Relaxed structures: Pmmn Cu3Al(001) on P4/nmm AgLaOS(103)

3 cells of Cu3Al(001) on 1 of AgLaOS(103), with [100] along [010]; the film is strained by −1.0% and −2.9% in the plane and +1.8% along its normal. The learned potential PET-MAD placed the film on the substrate, for up to three pairs of terminations. DFT then relaxed up to 6 Å on each side of the interface, with the rest of the substrate held and the rest of the film rigid, and the same atoms of each slab alone.

The interface (16 Ag, 18 Al, 54 Cu, 16 La, 16 O and 16 S atoms), relaxed in r2SCAN+rVV10:
136
Lattice="4.0521 0 0 0 15.1309 0 0 0 46.08" pbc="T T F"
O 4.051 13.474 7.069
S 2.023 2.947 7.151
La 4.05 0.669 7.403
Ag 2.028 5.27 7.529
S 0 10.248 7.974
La 2.024 12.724 7.952
O 2.027 15.017 8.323
Ag 4.049 7.759 8.525
Ag 2.026 9.504 9.378
O 4.051 1.45 9.595
S 2.022 6.552 9.551
La 4.051 3.775 9.72
S 0.003 13.379 10.487
La 2.025 0.726 10.558
O 2.027 3.122 10.718
Ag 0 10.782 10.756
O 0 4.802 11.871
Ag 2.026 12.383 11.922
La 0 7.152 12.112
S 2.026 9.694 12.085
S 0 1.516 12.912
La 2.026 4.058 12.884
O 2.026 6.419 13.102
Ag 0 13.984 13.102
Ag 2.026 0.481 14.308
O 0 8.046 14.308
La 0 10.407 14.525
S 2.026 12.949 14.498
S 0 4.771 15.324
La 2.026 7.313 15.297
Ag 0 2.109 15.514
O 2.026 9.674 15.514
Ag 2.026 3.737 16.721
O 0 11.302 16.721
S 2.026 1.074 16.911
La 0 13.663 16.938
S 0 8.027 17.737
La 2.026 10.569 17.71
Ag 0 5.364 17.927
O 2.026 12.93 17.927
Ag 2.026 6.992 19.133
O 0 14.557 19.133
S 2.026 4.329 19.323
La 0 1.788 19.351
S 0.009 11.29 20.11
La 2.026 13.799 20.123
O 2.028 1.042 20.324
Ag 0.009 8.733 20.392
Ag 2.023 10.602 21.519
O 4.043 2.689 21.553
La 0.004 5.048 21.634
S 2.051 7.582 21.705
La 2.009 1.893 22.506
O 2.018 4.32 22.684
S 0.092 14.573 22.742
O 0.029 6.08 23.857
Ag 2.176 13.334 23.867
La 0.078 8.488 23.954
S 2.125 10.775 23.975
La 2.055 5.361 24.724
O 2.112 7.82 25.093
S 2.891 2.311 25.289
Ag 0.144 11.664 25.431
Ag 0.195 14.695 25.367
Cu 2.263 0.647 26.921
Al 2.193 8.151 26.869
Al 2.236 13.276 26.935
Cu 2.213 10.748 27.08
Al 2.253 3.194 27.278
Cu 2.247 5.67 27.519
Cu 0.182 9.464 27.748
Cu 0.197 6.999 27.92
Cu 0.203 12.005 27.945
Cu 0.236 14.522 27.924
Cu 0.25 1.847 27.959
Cu 0.233 4.432 27.988
Cu 2.22 9.494 29.264
Cu 2.231 12.016 29.333
Cu 2.258 14.518 29.315
Cu 2.264 1.856 29.374
Cu 2.229 7.023 29.455
Cu 2.259 4.409 29.557
Cu 0.22 13.251 30.142
Al 0.226 0.618 30.219
Cu 0.225 3.146 30.188
Al 0.219 5.733 30.204
Cu 0.2 8.268 30.159
Al 0.201 10.726 30.157
Al 2.234 8.257 31.637
Al 2.243 13.274 31.629
Cu 2.244 0.651 31.675
Al 2.243 3.157 31.687
Cu 2.243 5.716 31.722
Cu 2.234 10.762 31.659
Cu 0.213 1.925 32.475
Cu 0.214 4.444 32.476
Cu 0.213 6.969 32.475
Cu 0.214 9.488 32.476
Cu 0.213 12.013 32.475
Cu 0.214 14.531 32.476
Cu 2.24 1.923 33.924
Cu 2.24 4.447 33.924
Cu 2.24 6.966 33.924
Cu 2.24 9.491 33.924
Cu 2.24 12.01 33.924
Cu 2.24 14.534 33.924
Al 0.213 0.663 34.693
Cu 0.214 3.183 34.694
Al 0.213 5.706 34.693
Cu 0.214 8.227 34.694
Al 0.213 10.75 34.693
Cu 0.214 13.27 34.694
Cu 2.239 0.662 36.189
Al 2.239 3.185 36.165
Cu 2.239 5.706 36.189
Al 2.239 8.229 36.165
Cu 2.239 10.75 36.189
Al 2.239 13.272 36.165
Cu 0.212 1.923 36.925
Cu 0.213 4.445 36.925
Cu 0.212 6.967 36.925
Cu 0.213 9.488 36.925
Cu 0.212 12.011 36.925
Cu 0.213 14.532 36.925
Cu 2.239 1.927 38.45
Cu 2.239 4.435 38.449
Cu 2.239 6.97 38.45
Cu 2.239 9.479 38.449
Cu 2.239 12.014 38.45
Cu 2.239 14.523 38.449
Cu 0.213 3.182 39.116
Cu 0.213 8.225 39.116
Cu 0.213 13.269 39.116
Al 0.211 0.66 39.156
Al 0.211 5.704 39.156
Al 0.211 10.747 39.156

The strained slab of Pmmn Cu3Al(001) alone (18 Al and 54 Cu atoms), relaxed in r2SCAN+rVV10:
72
Lattice="4.0521 0 0 0 15.1309 0 0 0 25.6" pbc="T T F"
Cu 2.325 0.206 6.847
Al 2.325 2.728 6.787
Cu 2.325 5.25 6.847
Al 2.325 7.771 6.787
Cu 2.325 10.293 6.847
Al 2.325 12.815 6.787
Cu 0.299 1.467 7.495
Cu 0.298 3.987 7.495
Cu 0.298 6.511 7.495
Cu 0.298 9.03 7.495
Cu 0.299 11.555 7.495
Cu 0.299 14.074 7.495
Cu 2.325 1.467 9.022
Cu 2.325 3.991 9.021
Cu 2.325 6.511 9.022
Cu 2.325 9.035 9.022
Cu 2.325 11.554 9.022
Cu 2.325 14.078 9.022
Al 0.299 0.207 9.788
Cu 0.299 2.729 9.762
Al 0.299 5.25 9.788
Cu 0.299 7.772 9.762
Al 0.299 10.294 9.788
Cu 0.299 12.816 9.762
Cu 2.325 0.208 11.293
Al 2.325 2.73 11.264
Cu 2.325 5.252 11.293
Al 2.325 7.774 11.264
Cu 2.325 10.295 11.293
Al 2.325 12.817 11.264
Cu 0.299 1.471 12.075
Cu 0.299 3.99 12.076
Cu 0.299 6.514 12.075
Cu 0.299 9.033 12.076
Cu 0.299 11.558 12.075
Cu 0.299 14.077 12.076
Cu 2.325 1.468 13.524
Cu 2.325 3.992 13.524
Cu 2.325 6.512 13.524
Cu 2.325 9.036 13.524
Cu 2.325 11.555 13.524
Cu 2.325 14.08 13.524
Al 0.299 0.208 14.293
Cu 0.299 2.728 14.294
Al 0.299 5.252 14.293
Cu 0.299 7.772 14.294
Al 0.299 10.295 14.293
Cu 0.299 12.816 14.294
Cu 2.325 0.208 15.789
Al 2.325 2.73 15.764
Cu 2.325 5.252 15.789
Al 2.325 7.774 15.764
Cu 2.325 10.295 15.789
Al 2.325 12.818 15.764
Cu 0.298 1.469 16.525
Cu 0.299 3.99 16.525
Cu 0.298 6.512 16.525
Cu 0.299 9.034 16.525
Cu 0.298 11.556 16.525
Cu 0.299 14.077 16.525
Cu 2.324 1.472 18.049
Cu 2.324 3.981 18.049
Cu 2.324 6.516 18.049
Cu 2.324 9.024 18.049
Cu 2.324 11.559 18.049
Cu 2.324 14.068 18.049
Cu 0.298 2.727 18.716
Cu 0.298 7.771 18.716
Cu 0.298 12.814 18.716
Al 0.297 0.205 18.756
Al 0.297 5.249 18.756
Al 0.297 10.293 18.756

The interface (16 Ag, 18 Al, 54 Cu, 16 La, 16 O and 16 S atoms), relaxed in r2SCAN+rVV10:
136
Lattice="4.0521 0 0 0 15.1309 0 0 0 46.08" pbc="T T F"
Ag 4.051 3.941 6.713
S 2.024 3 7.458
O 0 13.352 7.59
La 4.052 0.513 7.86
S 0.002 10.127 8.486
La 2.024 12.592 8.502
O 2.027 14.96 8.759
Ag 0.002 7.534 8.999
O 0 1.502 9.934
Ag 2.027 9.245 9.884
S 2.027 6.321 9.956
La 4.05 3.901 10.149
S 0.002 13.4 10.924
La 2.025 0.782 10.979
O 2.027 3.135 11.115
Ag 4.051 10.757 11.093
O 0.001 4.78 12.312
Ag 2.025 12.338 12.341
La 0 7.152 12.534
S 2.026 9.694 12.507
S 0 1.516 13.334
La 2.026 4.058 13.306
O 2.026 6.419 13.524
Ag 0 13.984 13.524
Ag 2.026 0.481 14.73
O 0 8.046 14.73
La 0 10.407 14.947
S 2.026 12.949 14.92
S 0 4.771 15.746
La 2.026 7.313 15.719
Ag 0 2.109 15.936
O 2.026 9.674 15.936
Ag 2.026 3.737 17.143
O 0 11.302 17.143
S 2.026 1.074 17.333
La 0 13.663 17.36
La 2.026 10.569 18.132
S 0 8.027 18.159
Ag 0 5.364 18.349
O 2.026 12.93 18.349
Ag 2.026 6.992 19.555
O 0 14.557 19.555
S 2.026 4.329 19.745
La 0 1.788 19.773
La 2.026 13.802 20.546
S 0.011 11.31 20.555
O 2.027 1.041 20.767
Ag 0.003 8.755 20.803
O 4.031 2.684 21.943
La 4.022 5.057 22.001
Ag 2.021 10.604 21.976
S 2.033 7.629 22.104
La 2.005 1.924 22.942
O 1.981 4.336 22.999
S 0.128 14.559 23.179
O 4.037 6.082 24.194
Ag 2.212 13.344 24.306
La 0.074 8.418 24.38
S 2.164 10.764 24.448
La 1.984 5.273 25.07
S 3.679 2.755 25.402
O 2.11 7.698 25.479
Ag 0.254 14.878 25.747
Ag 0.189 11.739 25.811
Al 2.282 7.796 27.267
Al 2.428 2.719 27.372
Cu 2.309 10.349 27.435
Al 2.309 12.836 27.415
Cu 2.326 0.183 27.499
Cu 2.379 5.266 27.837
Cu 0.366 1.427 28.201
Cu 0.266 9.049 28.163
Cu 0.297 14.072 28.229
Cu 0.386 3.995 28.266
Cu 0.305 6.582 28.259
Cu 0.293 11.55 28.341
Cu 2.308 9.062 29.622
Cu 2.378 1.459 29.66
Cu 2.322 11.559 29.734
Cu 2.336 14.066 29.726
Cu 2.382 3.953 29.804
Cu 2.331 6.591 29.8
Al 0.328 0.213 30.511
Cu 0.341 2.713 30.488
Al 0.325 5.278 30.509
Cu 0.297 7.816 30.51
Al 0.293 10.286 30.533
Cu 0.303 12.831 30.495
Cu 2.345 0.206 32.001
Al 2.347 2.716 31.984
Cu 2.344 5.262 32.022
Al 2.333 7.807 31.987
Cu 2.332 10.304 32.018
Al 2.336 12.816 31.988
Cu 0.312 1.476 32.805
Cu 0.313 3.995 32.806
Cu 0.312 6.52 32.805
Cu 0.313 9.039 32.806
Cu 0.312 11.564 32.805
Cu 0.313 14.082 32.806
Cu 2.339 1.474 34.255
Cu 2.339 3.998 34.254
Cu 2.339 6.517 34.255
Cu 2.339 9.042 34.254
Cu 2.339 11.561 34.255
Cu 2.339 14.085 34.254
Al 0.312 0.214 35.023
Cu 0.313 2.734 35.024
Al 0.312 5.257 35.023
Cu 0.313 7.778 35.024
Al 0.312 10.301 35.023
Cu 0.313 12.821 35.024
Cu 2.339 0.213 36.519
Al 2.338 2.736 36.495
Cu 2.339 5.257 36.519
Al 2.338 7.78 36.495
Cu 2.339 10.301 36.519
Al 2.338 12.823 36.495
Cu 0.311 1.474 37.255
Cu 0.313 3.996 37.255
Cu 0.311 6.518 37.255
Cu 0.313 9.039 37.255
Cu 0.311 11.562 37.255
Cu 0.313 14.083 37.255
Cu 2.338 1.478 38.78
Cu 2.338 3.986 38.779
Cu 2.338 6.521 38.78
Cu 2.338 9.03 38.779
Cu 2.338 11.565 38.78
Cu 2.338 14.074 38.779
Cu 0.312 2.733 39.446
Cu 0.312 7.776 39.446
Cu 0.312 12.82 39.446
Al 0.311 0.211 39.486
Al 0.311 5.255 39.486
Al 0.311 10.298 39.486

The interface (16 Ag, 18 Al, 54 Cu, 16 La, 16 O and 16 S atoms), relaxed in r2SCAN+rVV10:
136
Lattice="4.0521 0 0 0 15.1309 0 0 0 46.08" pbc="T T F"
O 4.051 13.474 7.036
S 2.023 2.947 7.119
La 4.05 0.669 7.37
Ag 2.028 5.27 7.496
S 0 10.248 7.941
La 2.024 12.724 7.919
O 2.027 15.017 8.29
Ag 4.049 7.759 8.492
Ag 2.026 9.504 9.345
S 2.022 6.552 9.518
O 4.051 1.45 9.562
La 4.051 3.775 9.688
La 2.025 0.726 10.525
S 0.003 13.379 10.454
O 2.027 3.122 10.685
Ag 0 10.782 10.723
O 0 4.802 11.838
Ag 2.026 12.383 11.889
La 0 7.152 12.079
S 2.026 9.694 12.052
S 0 1.516 12.879
La 2.026 4.058 12.852
O 2.026 6.419 13.069
Ag 0 13.984 13.069
Ag 2.026 0.481 14.275
O 0 8.046 14.275
La 0 10.407 14.492
S 2.026 12.949 14.465
S 0 4.771 15.291
La 2.026 7.313 15.264
Ag 0 2.109 15.481
O 2.026 9.674 15.481
Ag 2.026 3.737 16.688
O 0 11.302 16.688
S 2.026 1.074 16.878
La 0 13.663 16.905
S 0 8.027 17.704
La 2.026 10.569 17.677
Ag 0 5.364 17.894
O 2.026 12.93 17.894
Ag 2.026 6.992 19.1
O 0 14.557 19.1
La 0 1.788 19.317
S 2.026 4.329 19.29
S 0.002 11.288 20.112
La 2.026 13.817 20.102
O 2.027 1.061 20.299
Ag 0.004 8.745 20.363
O 0.004 2.659 21.517
La 0.008 5.023 21.59
Ag 2.027 10.632 21.595
S 2.034 7.599 21.666
La 2.029 1.889 22.492
S 0 14.567 22.549
O 2.034 4.286 22.586
Ag 0.018 12.253 23.428
O 0.013 5.983 23.813
La 0.015 8.332 23.928
S 2.038 10.722 24.084
La 2.04 5.125 24.701
Ag 0 15.031 24.947
O 2.042 7.601 25.009
S 0.017 2.728 25.057
Ag 2.045 12.909 25.496
Al 2.051 7.735 26.779
Cu 0.03 1.41 27.039
Cu 0.027 3.917 27.122
Cu 0.03 11.347 27.142
Cu 0.03 13.84 27.194
Cu 0.026 6.426 27.333
Cu 0.026 8.885 27.379
Cu 2.058 0.064 27.699
Cu 2.054 5.226 27.946
Cu 2.055 10.066 27.939
Al 2.055 2.658 27.952
Al 2.057 12.591 28.038
Al 0.032 0.117 29.284
Cu 0.03 2.604 29.403
Al 0.03 5.09 29.414
Al 0.031 10.206 29.439
Cu 0.033 7.636 29.503
Cu 0.031 12.716 29.483
Cu 2.058 1.335 30.184
Cu 2.057 3.864 30.229
Cu 2.058 6.378 30.21
Cu 2.058 8.893 30.213
Cu 2.057 11.418 30.245
Cu 2.058 14.001 30.165
Cu 0.032 1.348 31.631
Cu 0.032 3.858 31.679
Cu 0.032 6.381 31.679
Cu 0.032 8.913 31.677
Cu 0.032 11.446 31.691
Cu 0.032 13.974 31.663
Cu 2.058 0.086 32.469
Al 2.058 2.608 32.486
Cu 2.058 5.13 32.469
Al 2.058 7.651 32.486
Cu 2.058 10.173 32.469
Al 2.058 12.695 32.486
Al 0.032 0.086 33.935
Al 0.032 5.13 33.935
Al 0.032 10.173 33.935
Cu 0.032 2.608 33.952
Cu 0.032 7.652 33.952
Cu 0.032 12.695 33.952
Cu 2.058 1.343 34.716
Cu 2.058 3.872 34.715
Cu 2.058 6.386 34.716
Cu 2.058 8.915 34.715
Cu 2.058 11.43 34.716
Cu 2.058 13.959 34.715
Cu 0.031 1.34 36.19
Cu 0.032 3.875 36.191
Cu 0.031 6.384 36.19
Cu 0.032 8.919 36.191
Cu 0.031 11.427 36.19
Cu 0.032 13.962 36.191
Cu 2.057 0.084 36.922
Al 2.057 2.607 36.938
Cu 2.057 5.128 36.922
Al 2.057 7.651 36.938
Cu 2.057 10.172 36.922
Al 2.057 12.695 36.938
Al 0.028 0.085 38.54
Cu 0.029 2.606 38.468
Al 0.028 5.129 38.54
Cu 0.029 7.649 38.468
Al 0.028 10.172 38.54
Cu 0.029 12.693 38.468
Cu 2.054 1.355 39.132
Cu 2.054 3.857 39.13
Cu 2.054 6.399 39.132
Cu 2.054 8.9 39.13
Cu 2.054 11.443 39.132
Cu 2.054 13.944 39.13

The strained slab of Pmmn Cu3Al(001) alone (18 Al and 54 Cu atoms), relaxed in r2SCAN+rVV10:
72
Lattice="4.0521 0 0 0 15.1309 0 0 0 25.6" pbc="T T F"
Cu 0.042 1.368 6.836
Cu 0.042 3.916 6.837
Cu 0.042 6.412 6.836
Cu 0.042 8.959 6.837
Cu 0.042 11.455 6.836
Cu 0.042 14.003 6.837
Al 2.068 2.641 7.445
Al 2.068 7.685 7.445
Al 2.068 12.729 7.446
Cu 2.068 0.12 7.491
Cu 2.068 5.163 7.491
Cu 2.068 10.207 7.491
Al 0.042 0.121 9.003
Al 0.042 5.165 9.003
Al 0.042 10.208 9.003
Cu 0.042 2.643 9.053
Cu 0.042 7.687 9.053
Cu 0.042 12.73 9.053
Cu 2.068 1.382 9.791
Cu 2.068 3.903 9.791
Cu 2.068 6.425 9.791
Cu 2.068 8.947 9.791
Cu 2.068 11.469 9.792
Cu 2.068 13.991 9.791
Cu 0.043 1.384 11.267
Cu 0.043 3.903 11.267
Cu 0.043 6.428 11.267
Cu 0.043 8.947 11.267
Cu 0.043 11.471 11.267
Cu 0.043 13.99 11.267
Cu 2.069 0.122 12.058
Al 2.069 2.644 12.075
Cu 2.069 5.165 12.058
Al 2.069 7.687 12.075
Cu 2.069 10.209 12.058
Al 2.069 12.731 12.075
Al 0.042 0.122 13.524
Cu 0.043 2.644 13.541
Al 0.042 5.166 13.524
Cu 0.043 7.688 13.541
Al 0.042 10.209 13.524
Cu 0.043 12.731 13.541
Cu 2.069 1.379 14.305
Cu 2.069 3.907 14.304
Cu 2.069 6.422 14.305
Cu 2.069 8.951 14.304
Cu 2.069 11.466 14.305
Cu 2.069 13.995 14.304
Cu 0.042 1.376 15.779
Cu 0.042 3.911 15.78
Cu 0.042 6.42 15.779
Cu 0.042 8.954 15.78
Cu 0.042 11.463 15.779
Cu 0.042 13.998 15.78
Cu 2.068 0.12 16.511
Al 2.067 2.643 16.527
Cu 2.068 5.164 16.511
Al 2.067 7.687 16.527
Cu 2.068 10.208 16.511
Al 2.067 12.731 16.527
Al 0.039 0.121 18.129
Cu 0.04 2.642 18.057
Al 0.039 5.165 18.129
Cu 0.04 7.685 18.057
Al 0.039 10.208 18.129
Cu 0.04 12.729 18.057
Cu 2.065 1.391 18.721
Cu 2.065 3.893 18.72
Cu 2.065 6.435 18.721
Cu 2.065 8.936 18.72
Cu 2.065 11.478 18.721
Cu 2.065 13.98 18.72
